Relaxed point defects in Mg5Li2N4 (I-42m)

Each is one defect in a periodic cell, named by the atoms that it adds and removes. Nearby atoms may have rearranged, and its site needn't be the most stable one. Unless it was free, the lattice is the bulk crystal's, which may come from another functional.

N in place of one Mg atom (Li16Mg39N33, charge -2, atomic moments summing to 0.7 μB), loosely relaxed in r2SCAN:
88
Lattice="-10.1025 0 0 0 -10.1025 0 -5.0512 -5.0512 9.7182" pbc="T T T"
Mg -7.643 -7.598 0
Mg -5.025 -7.551 0.023
Mg -7.483 -5.064 0.001
Mg -2.586 -5.043 0.044
Mg -10.094 -2.551 0.035
Mg -7.564 -2.538 0.015
Mg -2.803 -0.028 0.025
Mg -7.49 -10.105 0.07
Mg -2.371 -7.575 0.062
Li -9.998 -7.306 0.649
N -1.399 -1.319 1.215
N -8.501 -8.828 1.347
N -3.706 -8.728 1.278
N -6.375 -6.396 1.268
N -1.496 -6.235 1.322
N -8.72 -3.698 1.261
N -3.704 -3.658 1.271
N -6.367 -1.407 1.269
Mg -10.299 -9.689 1.721
Mg -5.112 -10.084 2.203
Mg -10.122 -5.046 2.181
Mg -5.045 -5.035 2.182
Li -7.587 -5.104 2.437
Li -7.725 -10.189 2.487
Li -2.558 -10.072 2.479
Li -5.031 -7.562 2.46
Li -2.537 -4.988 2.462
Li -5.019 -2.509 2.494
Li -10.047 -2.294 2.461
Mg -2.505 -2.493 2.748
Mg -7.611 -7.622 2.758
Mg -2.442 -7.504 2.756
Mg -7.537 -2.577 2.765
N -11.333 -8.992 3.59
N -8.864 -6.136 3.645
N -8.824 -11.385 3.743
N -3.886 -11.277 3.679
N -6.179 -8.939 3.699
N -3.878 -6.198 3.667
N -11.277 -3.858 3.672
N -6.179 -3.879 3.687
Mg -10.081 -7.596 4.601
Mg -10.079 -10.137 4.728
Mg -12.609 -10.094 4.887
Mg -7.558 -10.13 4.901
Mg -5.029 -10.108 4.936
Mg -5.021 -7.58 4.882
Mg -10.086 -5.067 4.884
Mg -5.035 -5.059 4.922
Mg -12.616 -5.035 4.895
Mg -7.555 -5.038 4.866
Mg -10.074 -2.551 4.893
Mg -5.033 -12.629 5.012
N -8.932 -8.94 6.034
N -11.234 -11.268 6.087
N -3.858 -8.922 6.135
N -11.279 -6.223 6.081
N -6.203 -6.246 6.138
N -8.949 -3.916 6.131
N -6.197 -11.267 6.196
N -3.883 -3.902 6.197
Mg -7.622 -12.627 6.918
Mg -7.573 -7.63 6.944
Mg -12.604 -12.585 6.993
Mg -12.613 -7.561 6.989
Li -10.1 -7.59 7.178
Li -7.665 -5.173 7.248
Li -10.099 -12.659 7.323
Li -12.583 -10.066 7.312
Li -7.495 -10.147 7.345
Li -5.043 -7.597 7.313
Li -12.658 -5.018 7.341
Mg -10.065 -10.103 7.511
Mg -10.141 -5.077 7.578
Mg -4.991 -10.112 7.66
Mg -5.046 -5.078 7.655
Li -4.931 -12.662 7.751
N -6.768 -14.007 8.316
N -8.795 -6.465 8.449
N -11.439 -13.796 8.473
N -8.701 -11.47 8.465
N -13.646 -11.357 8.453
N -11.425 -8.734 8.456
N -6.408 -8.744 8.478
N -13.778 -6.436 8.495
N -5.7 -13.81 9.241
Mg -10.1 -7.617 9.713
Mg -7.57 -7.577 9.703

N in place of one Mg atom (Li16Mg39N33, charge -4, atomic moments summing to 0.8 μB), loosely relaxed in r2SCAN:
88
Lattice="-10.1025 0 0 0 -10.1025 0 -5.0512 -5.0512 9.7182" pbc="T T T"
Mg -8.229 -7.625 0.016
Mg -7.588 -2.435 0.014
Mg -1.818 -7.69 0.093
Mg -2.716 -5.078 0.056
Mg -6.949 -9.911 0.205
N -10.039 -8.565 0.257
N -1.161 -1.399 1.118
N -8.678 -3.713 1.249
N -3.735 -8.679 1.281
N -6.343 -6.294 1.321
N -3.703 -3.599 1.28
N -6.253 -1.431 1.294
N -1.584 -6.167 1.402
N -8.09 -8.954 1.534
Mg -9.831 -9.96 1.931
Li -2.201 -9.909 2.028
Li -10.151 -7.517 1.953
Mg -10.156 -5.004 2.06
Mg -4.905 -10.091 2.294
Li -7.642 -5.124 2.313
Li -5.032 -7.555 2.396
Mg -5.06 -4.993 2.357
Li -10.008 -2.416 2.372
Li -2.546 -4.898 2.484
Li -4.978 -2.49 2.484
Li -7.365 -10.269 2.561
Mg -2.469 -2.427 2.698
Mg -7.447 -7.59 2.806
Mg -2.55 -7.438 2.763
Mg -7.521 -2.606 2.782
N -11.232 -8.928 3.473
N -8.944 -6.199 3.474
N -8.857 -11.311 3.601
N -11.275 -3.8 3.578
N -3.862 -11.29 3.673
N -6.106 -8.981 3.701
N -3.913 -6.155 3.745
N -6.192 -3.854 3.758
Mg -10.082 -10.112 4.7
Mg -2.506 -10.043 4.719
Mg -10.097 -7.582 4.654
Mg -10.135 -5.061 4.691
Mg -5.05 -7.586 4.836
Mg -7.601 -5.093 4.759
Mg -10.112 -2.525 4.816
Mg -7.557 -10.101 4.89
Mg -12.657 -4.958 4.931
Mg -5.02 -12.628 5.009
Mg -5.011 -10.119 4.952
Mg -5.089 -5.057 5.216
N -6.407 -6.399 5.929
N -11.27 -6.274 5.932
N -11.24 -11.219 5.976
N -8.98 -8.933 5.97
N -9.027 -3.91 5.957
N -6.251 -11.247 6.142
N -3.84 -8.891 6.051
N -3.806 -3.778 6.128
Mg -7.644 -12.698 6.949
Mg -7.656 -7.687 6.904
Mg -12.59 -12.504 6.976
Mg -12.69 -7.49 6.956
Li -7.549 -5.249 7.13
Li -12.629 -9.972 7.194
Li -10.176 -7.58 7.181
Li -10.085 -12.635 7.278
Li -7.545 -10.202 7.347
Li -5.164 -7.385 7.255
Mg -10.268 -5.074 7.314
Mg -10.112 -10.073 7.428
Mg -5.028 -10.16 7.61
Li -13.209 -4.887 7.575
Li -5.033 -13.044 7.818
N -6.902 -14.038 8.249
N -13.567 -11.246 8.336
N -11.372 -13.762 8.408
N -8.806 -11.385 8.384
N -6.486 -8.776 8.439
N -11.436 -8.668 8.41
N -8.903 -6.481 8.367
N -13.935 -6.523 8.489
Mg -5.445 -5.2 9.048
Mg -8.413 -14.84 9.34
Mg -12.426 -10.116 9.633
Mg -10.121 -12.416 9.709
Mg -5.031 -7.897 9.675
Mg -10.099 -7.664 9.699
Mg -7.562 -7.451 9.669

Li in place of one N atom (Li17Mg40N31, charge +2), loosely relaxed in r2SCAN:
88
Lattice="-10.1025 0 0 0 -10.1025 0 -5.0512 -5.0512 9.7182" pbc="T T T"
Mg -2.681 -10.1 0.017
Mg -7.606 -7.609 0.012
Mg -5.066 -7.567 0.012
Mg -7.562 -5.067 0.012
Mg -2.534 -5.038 0.01
Mg -10.097 -2.677 0.019
Mg -7.59 -2.537 0.049
Mg -5.037 -2.536 0.01
Mg -2.533 -7.592 0.051
N -3.663 -3.666 1.243
N -1.291 -1.291 1.198
N -3.703 -8.739 1.272
N -6.436 -6.439 1.268
N -1.368 -6.377 1.273
N -8.735 -3.705 1.274
N -6.377 -1.372 1.272
Mg -5.045 -5.046 2.075
Mg -5.031 -10.104 2.164
Mg -10.102 -5.032 2.165
Mg -10.17 -10.174 2.398
Li -2.547 -10.062 2.439
Li -5.011 -7.59 2.429
Li -7.586 -5.017 2.43
Li -2.53 -5.029 2.426
Li -10.054 -2.553 2.445
Li -5.024 -2.533 2.426
Li -7.508 -10.151 2.465
Li -10.149 -7.512 2.465
Mg -2.509 -2.512 2.748
Mg -2.519 -7.56 2.777
Mg -7.557 -2.523 2.778
Mg -7.452 -7.457 2.93
N -3.858 -11.245 3.614
N -6.197 -8.939 3.632
N -8.934 -6.202 3.631
N -3.869 -6.208 3.585
N -11.243 -3.86 3.617
N -6.204 -3.872 3.586
N -8.918 -11.25 3.668
N -11.245 -8.92 3.667
Mg -5.034 -12.612 4.843
Mg -12.612 -5.036 4.843
Mg -5.036 -5.041 4.76
Mg -10.103 -12.609 4.885
Mg -12.607 -10.107 4.883
Mg -7.552 -10.086 4.895
Mg -5.022 -10.092 4.873
Mg -10.082 -7.556 4.893
Mg -4.979 -7.564 4.877
Mg -10.087 -5.028 4.872
Mg -7.56 -4.984 4.877
Mg -10.074 -10.08 4.987
N -11.251 -11.254 6.148
N -6.184 -11.265 6.121
N -3.859 -8.912 6.122
N -11.263 -6.188 6.118
N -6.194 -6.198 6.06
N -8.911 -3.866 6.122
N -3.866 -3.868 6.058
N -8.91 -8.913 6.15
Mg -12.602 -12.603 6.974
Mg -7.551 -12.608 6.999
Mg -12.606 -7.555 6.995
Mg -7.559 -7.559 6.963
Li -10.064 -12.595 7.306
Li -4.996 -12.625 7.255
Li -12.596 -10.066 7.305
Li -7.555 -10.084 7.315
Li -10.081 -7.56 7.315
Li -5.055 -7.548 7.317
Li -7.546 -5.057 7.315
Li -12.621 -5 7.256
Mg -5.023 -5.025 7.373
Mg -5.029 -10.068 7.554
Mg -10.067 -5.031 7.55
Mg -10.083 -10.086 7.665
N -11.436 -13.782 8.469
N -6.334 -13.835 8.541
N -8.722 -11.47 8.505
N -13.775 -11.436 8.469
N -11.467 -8.723 8.504
N -6.396 -8.745 8.472
N -8.745 -6.398 8.471
N -13.832 -6.334 8.54
Mg -5.149 -12.305 9.615
Mg -12.31 -5.149 9.617
Mg -7.552 -7.555 9.699
Li -5.106 -5.095 9.681

Li in place of one N atom (Li17Mg40N31, charge +4), loosely relaxed in r2SCAN:
88
Lattice="-10.1025 0 0 0 -10.1025 0 -5.0512 -5.0512 9.7182" pbc="T T T"
Mg -2.736 -10.115 0.032
Mg -5.026 -7.595 0.023
Mg -7.594 -5.025 0.023
Mg -2.565 -5.042 0.015
Mg -10.118 -2.735 0.036
Mg -5.046 -2.566 0.015
Mg -2.52 -7.621 0.083
Mg -7.619 -2.52 0.081
N -3.682 -3.682 1.245
N -1.318 -1.317 1.196
N -3.714 -8.752 1.287
N -6.494 -6.495 1.263
N -1.359 -6.383 1.285
N -8.751 -3.716 1.285
N -6.38 -1.361 1.286
Mg -5.064 -5.059 2.079
Mg -5.032 -10.115 2.179
Mg -10.116 -5.033 2.177
Li -2.611 -10.077 2.438
Li -5.005 -7.619 2.436
Li -7.62 -5.014 2.436
Li -2.547 -5.042 2.427
Li -10.067 -2.617 2.443
Li -5.032 -2.547 2.426
Mg -10.312 -10.316 2.487
Li -7.451 -10.238 2.534
Li -10.23 -7.454 2.531
Mg -2.542 -7.579 2.791
Mg -7.572 -2.547 2.786
Mg -2.531 -2.534 2.757
Mg -7.37 -7.371 3.057
N -3.857 -11.245 3.617
N -6.212 -8.949 3.624
N -8.946 -6.213 3.621
N -3.883 -6.223 3.573
N -11.242 -3.859 3.618
N -6.218 -3.886 3.573
N -8.906 -11.226 3.651
N -11.219 -8.911 3.652
Mg -12.61 -5.056 4.828
Mg -5.034 -5.04 4.752
Mg -5.054 -2.513 4.825
Mg -10.101 -12.599 4.885
Mg -12.595 -10.104 4.883
Mg -7.542 -10.061 4.925
Mg -5.018 -10.094 4.863
Mg -4.959 -7.552 4.897
Mg -10.058 -7.544 4.924
Mg -10.087 -5.022 4.863
Mg -7.549 -4.958 4.897
Mg -10.053 -10.058 5.017
N -3.857 -3.861 6.026
N -6.18 -11.261 6.119
N -11.235 -11.238 6.142
N -3.85 -8.902 6.11
N -11.254 -6.181 6.12
N -6.181 -6.184 6.077
N -8.896 -3.851 6.111
N -8.901 -8.905 6.172
Mg -12.595 -12.601 6.84
Mg -7.554 -12.589 6.999
Mg -12.584 -7.558 6.991
Mg -7.551 -7.554 6.969
Li -4.969 -12.609 7.218
Li -12.61 -4.979 7.221
Li -10.057 -12.581 7.307
Li -12.577 -10.068 7.306
Li -7.557 -10.075 7.333
Li -10.068 -7.559 7.332
Li -5.059 -7.505 7.333
Li -7.503 -5.069 7.332
Mg -4.985 -4.984 7.37
Mg -5.034 -10.025 7.501
Mg -10.025 -5.031 7.504
Mg -10.079 -10.081 7.694
N -11.409 -13.772 8.427
N -13.773 -11.409 8.427
N -8.712 -11.486 8.525
N -6.396 -8.754 8.476
N -11.487 -8.715 8.522
N -8.753 -6.398 8.477
N -6.272 -13.819 8.595
N -13.818 -6.269 8.595
Mg -12.567 -12.569 9.536
Mg -5.219 -12.115 9.508
Mg -12.112 -5.216 9.511
Li -5.226 -5.228 9.642
Mg -7.568 -7.572 9.697

Li in place of one N atom (Li17Mg40N31, charge -2, atomic moments summing to 0.7 μB), loosely relaxed in r2SCAN:
88
Lattice="-10.1025 0 0 0 -10.1025 0 -5.0512 -5.0512 9.7182" pbc="T T T"
Mg -7.636 -7.807 0.006
Mg -7.599 -5.034 0.004
Mg -2.57 -5.033 0.01
Mg -5.073 -2.649 0.043
Mg -2.56 -2.503 0.02
Mg -7.58 -2.292 0.009
Li -8.961 -10.057 0.051
Mg -6.135 -10.021 0.066
N -1.46 -6.36 1.248
N -3.736 -8.785 1.26
N -6.467 -6.366 1.263
N -3.684 -3.711 1.284
N -8.747 -3.645 1.258
N -1.375 -1.367 1.286
N -6.215 -1.509 1.429
Mg -10.135 -5.012 2.06
Mg -5.074 -5.078 2.165
Li -7.471 -10.183 2.298
Mg -10.192 -10.039 2.256
Li -5.157 -7.688 2.342
Mg -4.99 -10.148 2.385
Li -2.519 -10.104 2.448
Li -7.605 -5.078 2.41
Li -10.061 -2.476 2.404
Li -10.235 -7.484 2.453
Li -2.547 -5.04 2.468
Li -4.992 -2.604 2.493
Mg -7.573 -7.623 2.784
Mg -2.591 -7.573 2.762
Mg -7.538 -2.556 2.768
Mg -2.506 -2.519 2.777
N -8.945 -11.276 3.624
N -8.948 -6.213 3.577
N -3.898 -6.204 3.641
N -11.28 -3.874 3.606
N -6.21 -3.906 3.648
N -3.841 -11.276 3.731
N -11.326 -8.918 3.683
N -6.17 -8.936 3.726
Mg -7.571 -10.079 4.818
Mg -10.106 -5.051 4.764
Mg -7.575 -5.061 4.835
Mg -10.131 -2.519 4.835
Mg -5.071 -12.622 4.896
Mg -12.62 -10.069 4.91
Mg -10.092 -10.091 4.888
Mg -10.102 -7.577 4.873
Mg -5.035 -7.569 4.857
Mg -12.628 -5.041 4.947
Mg -5.054 -5.047 4.874
Mg -5.038 -10.095 4.989
N -11.254 -6.219 6.032
N -8.921 -3.868 6.002
N -6.231 -11.258 6.13
N -11.257 -11.226 6.096
N -8.945 -8.917 6.108
N -6.258 -6.22 6.073
N -3.892 -3.868 6.109
N -3.886 -8.917 6.153
Mg -7.576 -12.619 6.947
Mg -12.588 -12.597 6.987
Mg -7.61 -7.564 6.991
Mg -12.668 -7.514 7.024
Li -10.042 -12.534 7.233
Li -5.008 -12.65 7.317
Li -12.652 -10.055 7.322
Li -7.595 -10.089 7.285
Li -5.119 -7.582 7.277
Li -7.592 -5.024 7.267
Li -10.182 -7.469 7.362
Mg -10.088 -5.002 7.393
Mg -5.124 -5.036 7.541
Mg -10.128 -10.033 7.584
Li -12.682 -4.997 7.621
Mg -5.072 -10.093 7.655
N -11.248 -13.599 8.312
N -6.528 -13.767 8.393
N -14.016 -6.49 8.43
N -13.8 -11.421 8.469
N -8.749 -11.385 8.454
N -6.465 -8.756 8.488
N -11.496 -8.732 8.488
N -8.731 -6.37 8.469
Mg -7.537 -15.135 9.716
Mg -7.663 -12.634 9.711
Mg -5.157 -12.536 9.674
Mg -10.18 -12.373 9.652
Mg -5.074 -7.657 9.699

Li in place of one N atom (Li17Mg40N31, charge +3, atomic moments summing to 0.4 μB), loosely relaxed in r2SCAN:
88
Lattice="-10.1025 0 0 0 -10.1025 0 -5.0512 -5.0512 9.7182" pbc="T T T"
Mg -2.705 -10.103 0.022
Mg -5.046 -7.577 0.017
Mg -7.574 -5.048 0.017
Mg -2.547 -5.038 0.011
Mg -10.102 -2.705 0.024
Mg -5.038 -2.548 0.01
Mg -2.534 -7.605 0.065
Mg -7.602 -2.536 0.064
N -3.671 -3.674 1.245
N -1.303 -1.303 1.193
N -3.71 -8.744 1.28
N -6.459 -6.462 1.268
N -1.363 -6.383 1.277
N -8.741 -3.713 1.28
N -6.381 -1.366 1.277
Mg -5.052 -5.051 2.079
Mg -5.034 -10.108 2.17
Mg -10.108 -5.035 2.17
Mg -10.248 -10.251 2.445
Li -2.582 -10.067 2.438
Li -5.003 -7.602 2.432
Li -7.6 -5.01 2.432
Li -2.536 -5.036 2.426
Li -10.06 -2.588 2.441
Li -5.029 -2.538 2.425
Li -7.488 -10.187 2.492
Li -10.183 -7.491 2.491
Mg -2.528 -7.567 2.783
Mg -7.563 -2.531 2.782
Mg -2.52 -2.523 2.753
Mg -7.403 -7.406 2.999
N -3.858 -11.245 3.614
N -6.204 -8.944 3.628
N -8.941 -6.208 3.626
N -3.874 -6.215 3.581
N -11.243 -3.861 3.615
N -6.212 -3.876 3.581
N -8.915 -11.239 3.66
N -11.234 -8.917 3.659
Mg -5.042 -12.614 4.834
Mg -12.611 -5.044 4.835
Mg -5.036 -5.04 4.756
Mg -10.106 -12.606 4.884
Mg -12.603 -10.108 4.883
Mg -7.549 -10.076 4.908
Mg -5.021 -10.094 4.869
Mg -10.072 -7.551 4.907
Mg -4.966 -7.557 4.887
Mg -10.089 -5.025 4.868
Mg -7.555 -4.967 4.887
Mg -10.064 -10.069 5.005
N -3.861 -3.863 6.043
N -6.183 -11.263 6.12
N -11.245 -11.248 6.144
N -3.854 -8.908 6.117
N -11.261 -6.186 6.119
N -6.19 -6.193 6.066
N -8.906 -3.859 6.117
N -8.904 -8.908 6.16
Mg -12.599 -12.6 6.919
Mg -7.554 -12.599 7.002
Mg -12.597 -7.555 7
Mg -7.556 -7.557 6.968
Li -4.985 -12.624 7.235
Li -12.619 -4.989 7.236
Li -10.062 -12.586 7.305
Li -12.584 -10.065 7.305
Li -7.555 -10.08 7.322
Li -10.077 -7.56 7.322
Li -5.057 -7.533 7.323
Li -7.529 -5.06 7.322
Mg -5.007 -5.009 7.371
Mg -5.029 -10.05 7.528
Mg -10.049 -5.03 7.528
Mg -10.08 -10.082 7.678
N -11.426 -13.775 8.453
N -8.719 -11.474 8.515
N -13.772 -11.427 8.453
N -11.473 -8.722 8.514
N -6.393 -8.749 8.474
N -8.748 -6.395 8.474
N -6.306 -13.826 8.567
N -13.824 -6.306 8.567
Mg -12.617 -12.62 9.647
Mg -5.184 -12.211 9.558
Mg -12.212 -5.185 9.56
Mg -7.561 -7.564 9.696
Li -5.156 -5.155 9.668

Li in place of one N atom (Li17Mg40N31, charge -1, atomic moments summing to 1.1 μB), loosely relaxed in r2SCAN:
88
Lattice="-10.1025 0 0 0 -10.1025 0 -5.0512 -5.0512 9.7182" pbc="T T T"
Mg -5.287 -10.056 0.029
Mg -2.304 -10.068 0.038
Mg -7.605 -7.87 0.047
Mg -7.63 -5.033 0.011
Mg -2.564 -5.032 0.006
Mg -2.63 -2.487 0.036
Mg -0.043 -2.544 0.007
Mg -7.618 -2.224 0.04
Mg -5.124 -2.808 0.083
N -3.83 -8.839 1.197
N -1.456 -6.399 1.23
N -8.744 -3.665 1.245
N -6.468 -6.402 1.272
N -3.711 -3.756 1.285
N -6.14 -1.416 1.311
N -1.444 -1.403 1.303
Mg -10.136 -5.038 2.049
Li -7.536 -10.159 2.084
Mg -10.152 -10.13 2.249
Mg -5.081 -5.093 2.182
Li -5.13 -7.664 2.373
Li -10.202 -7.559 2.449
Li -7.618 -5.056 2.412
Li -10.076 -2.519 2.41
Mg -5.024 -10.164 2.498
Li -2.552 -10.142 2.46
Li -2.554 -5.066 2.471
Li -5 -2.582 2.476
Mg -2.576 -7.593 2.754
Mg -7.577 -2.522 2.76
Mg -2.535 -2.539 2.781
Mg -7.574 -7.582 2.898
N -8.953 -6.187 3.573
N -3.898 -6.228 3.638
N -11.316 -3.88 3.602
N -6.222 -3.879 3.621
N -8.959 -11.306 3.685
N -11.345 -8.937 3.681
N -6.144 -8.927 3.722
N -3.862 -11.289 3.758
Mg -10.124 -5.042 4.712
Mg -10.145 -12.618 4.842
Mg -7.595 -10.065 4.766
Mg -7.597 -5.019 4.833
Mg -5.066 -5.042 4.84
Mg -5.076 -12.619 4.897
Mg -12.634 -10.082 4.922
Mg -10.097 -10.085 4.897
Mg -10.094 -7.576 4.863
Mg -5.009 -7.572 4.876
Mg -5.044 -10.091 5.046
Mg -12.644 -5.031 4.963
N -8.939 -3.855 5.991
N -11.267 -11.236 6.133
N -6.243 -11.249 6.144
N -8.958 -8.884 6.128
N -11.256 -6.204 6.062
N -6.279 -6.198 6.068
N -3.907 -3.859 6.103
N -3.888 -8.914 6.179
Mg -7.59 -12.597 6.918
Mg -12.61 -12.601 7.001
Mg -12.69 -7.523 7.002
Mg -7.619 -7.541 6.98
Li -5.029 -12.616 7.302
Li -10.051 -12.545 7.258
Li -12.666 -10.061 7.329
Li -7.607 -10.067 7.262
Li -5.119 -7.566 7.293
Li -10.182 -7.481 7.349
Mg -10.099 -4.965 7.26
Li -7.626 -4.984 7.298
Mg -5.109 -5.024 7.472
Mg -10.133 -10.018 7.566
Mg -5.079 -10.074 7.685
Li -12.665 -4.991 7.692
N -6.502 -13.762 8.38
N -11.212 -13.713 8.411
N -8.759 -11.376 8.444
N -13.965 -6.462 8.361
N -13.79 -11.446 8.485
N -11.518 -8.694 8.481
N -6.497 -8.702 8.488
N -8.894 -6.275 8.554
Mg -10.189 -12.284 9.644
Mg -7.683 -12.645 9.685
Mg -5.142 -12.565 9.669
Li -14.081 -5.058 9.715

Li in place of one N atom (Li17Mg40N31, charge -3, atomic moments summing to 0.3 μB), relaxed in r2SCAN:
88
Lattice="-10.1025 0 0 0 -10.1025 0 -5.0512 -5.0512 9.7182" pbc="T T T"
Li -10.059 -8.958 0.032
Mg -2.268 -7.622 0.024
Mg -2.655 -5.102 0.025
Mg -5.048 -2.573 0.004
Mg -2.522 -2.579 0.016
Mg -2.53 -0.042 0.001
Mg -10.012 -6.198 0.066
N -3.672 -8.761 1.246
N -6.341 -6.454 1.243
N -6.374 -1.458 1.24
N -8.776 -3.719 1.263
N -3.734 -3.696 1.268
N -1.38 -1.457 1.297
N -1.522 -6.203 1.414
Mg -5.057 -10.117 2.056
Mg -10.15 -10.149 2.242
Li -10.199 -7.53 2.223
Mg -5.079 -5.073 2.158
Li -7.558 -10.21 2.429
Li -2.538 -10.068 2.417
Li -5.088 -7.608 2.399
Li -7.684 -5.151 2.351
Mg -10.147 -4.999 2.363
Li -10.098 -2.51 2.438
Li -2.61 -5.001 2.467
Li -5.046 -2.549 2.464
Mg -7.582 -2.582 2.749
Mg -7.637 -7.578 2.767
Mg -2.554 -7.559 2.76
Mg -2.519 -2.529 2.77
N -3.88 -11.3 3.604
N -6.221 -8.943 3.576
N -3.908 -6.219 3.639
N -6.22 -3.892 3.64
N -8.935 -11.325 3.66
N -11.332 -8.952 3.707
N -8.938 -6.164 3.728
N -11.281 -3.859 3.728
Mg -7.592 -10.085 4.849
Mg -5.058 -10.114 4.752
Mg -10.09 -7.583 4.799
Mg -5.072 -7.586 4.823
Mg -10.068 -12.629 4.896
Mg -5.043 -12.632 4.943
Mg -10.097 -10.099 4.89
Mg -2.538 -10.145 4.856
Mg -12.629 -5.085 4.87
Mg -5.056 -5.061 4.853
Mg -7.576 -5.037 4.855
Mg -10.106 -5.049 4.983
N -6.229 -11.255 6.022
N -3.892 -8.923 6.008
N -11.226 -11.281 6.096
N -8.924 -8.941 6.115
N -6.22 -6.267 6.066
N -11.275 -6.238 6.127
N -8.92 -3.899 6.141
N -3.862 -3.922 6.094
Mg -12.629 -7.594 6.938
Mg -7.519 -12.677 7.01
Mg -12.596 -12.606 6.965
Mg -7.562 -7.619 6.996
Li -12.545 -10.06 7.242
Li -10.063 -12.661 7.305
Li -7.493 -10.189 7.329
Li -10.101 -7.608 7.274
Li -5.035 -7.622 7.266
Li -7.569 -5.121 7.273
Li -12.625 -5.022 7.286
Mg -5.015 -10.103 7.392
Mg -5.032 -5.144 7.526
Li -4.991 -12.716 7.599
Mg -10.045 -10.141 7.583
Mg -10.073 -5.074 7.641
N -13.616 -11.287 8.289
N -6.477 -14.011 8.37
N -11.404 -13.801 8.436
N -13.78 -6.547 8.393
N -8.727 -11.516 8.47
N -11.405 -8.761 8.452
N -6.386 -8.755 8.464
N -8.755 -6.473 8.483
Mg -12.812 -12.697 9.714
Mg -10.067 -12.657 9.713
Mg -12.411 -10.187 9.664
Mg -12.642 -7.658 9.707
Mg -5.052 -7.58 9.717
Mg -12.511 -5.146 9.652

Mg in place of one N atom (Li16Mg41N31, charge +1, atomic moments summing to 0.7 μB), relaxed in r2SCAN:
88
Lattice="-10.1025 0 0 0 -10.1025 0 -5.0512 -5.0512 9.7182" pbc="T T T"
Mg -5.062 -7.566 0.002
Mg -2.483 -7.601 0.044
Mg -7.56 -5.082 0.005
Mg -2.574 -5.03 0.012
Mg -5.022 -2.564 0.014
Mg -7.591 -2.52 0.05
N -6.441 -6.462 1.242
N -1.223 -1.225 1.171
N -3.692 -8.744 1.268
N -1.449 -6.308 1.299
N -8.74 -3.703 1.276
N -3.652 -3.653 1.254
N -6.316 -1.431 1.282
Mg -5.058 -5.063 2.056
Mg -5.011 -10.116 2.179
Mg -10.11 -5.015 2.211
Li -7.519 -10.183 2.442
Li -2.509 -10.053 2.433
Li -5.076 -7.6 2.412
Li -7.6 -5.069 2.418
Li -2.551 -5.024 2.435
Li -10.047 -2.508 2.434
Li -5.022 -2.548 2.442
Mg -10.101 -10.118 2.524
Li -10.181 -7.513 2.452
Mg -2.555 -7.562 2.782
Mg -7.561 -2.547 2.786
Mg -2.518 -2.521 2.789
Mg -7.577 -7.555 2.869
N -3.85 -11.258 3.629
N -6.178 -8.946 3.62
N -3.885 -6.21 3.578
N -6.212 -3.882 3.578
N -11.258 -3.849 3.64
N -8.915 -11.306 3.731
N -11.296 -8.919 3.72
N -8.944 -6.17 3.661
Mg -5.049 -5.046 4.72
Mg -5.012 -7.574 4.842
Mg -10.096 -12.617 4.898
Mg -5.05 -12.618 4.88
Mg -12.618 -10.101 4.892
Mg -7.565 -10.058 4.868
Mg -5.032 -10.098 4.859
Mg -10.06 -7.561 4.878
Mg -12.622 -5.058 4.86
Mg -10.101 -5.029 4.886
Mg -7.578 -5.005 4.853
Mg -10.084 -10.087 5.033
N -6.222 -6.227 6.018
N -3.874 -3.883 6.038
N -6.194 -11.263 6.114
N -3.879 -8.902 6.098
N -11.27 -6.193 6.126
N -8.907 -3.881 6.119
N -11.251 -11.256 6.163
N -8.918 -8.92 6.174
Mg -12.6 -12.599 6.959
Mg -7.551 -12.624 6.98
Mg -12.625 -7.555 6.985
Mg -7.571 -7.575 6.969
Li -10.059 -12.608 7.31
Li -12.593 -10.062 7.305
Li -7.556 -10.105 7.309
Li -10.099 -7.569 7.314
Li -5.067 -7.577 7.281
Li -7.563 -5.073 7.287
Mg -5.057 -5.075 7.265
Li -12.656 -4.986 7.312
Li -4.973 -12.684 7.369
Mg -5.025 -10.064 7.501
Mg -10.059 -5.033 7.533
Mg -10.084 -10.095 7.685
N -11.375 -13.762 8.423
N -13.749 -11.368 8.392
N -6.365 -13.901 8.501
N -8.705 -11.476 8.499
N -6.403 -8.754 8.469
N -11.464 -8.719 8.504
N -13.877 -6.377 8.497
N -8.744 -6.414 8.469
Mg -7.763 -15.142 9.708
Mg -14.975 -14.966 9.716
Mg -12.736 -12.731 9.702
Mg -5.073 -11.995 9.716
Mg -15.131 -7.767 9.708
Mg -7.529 -7.538 9.712
Mg -12.114 -5.122 9.661
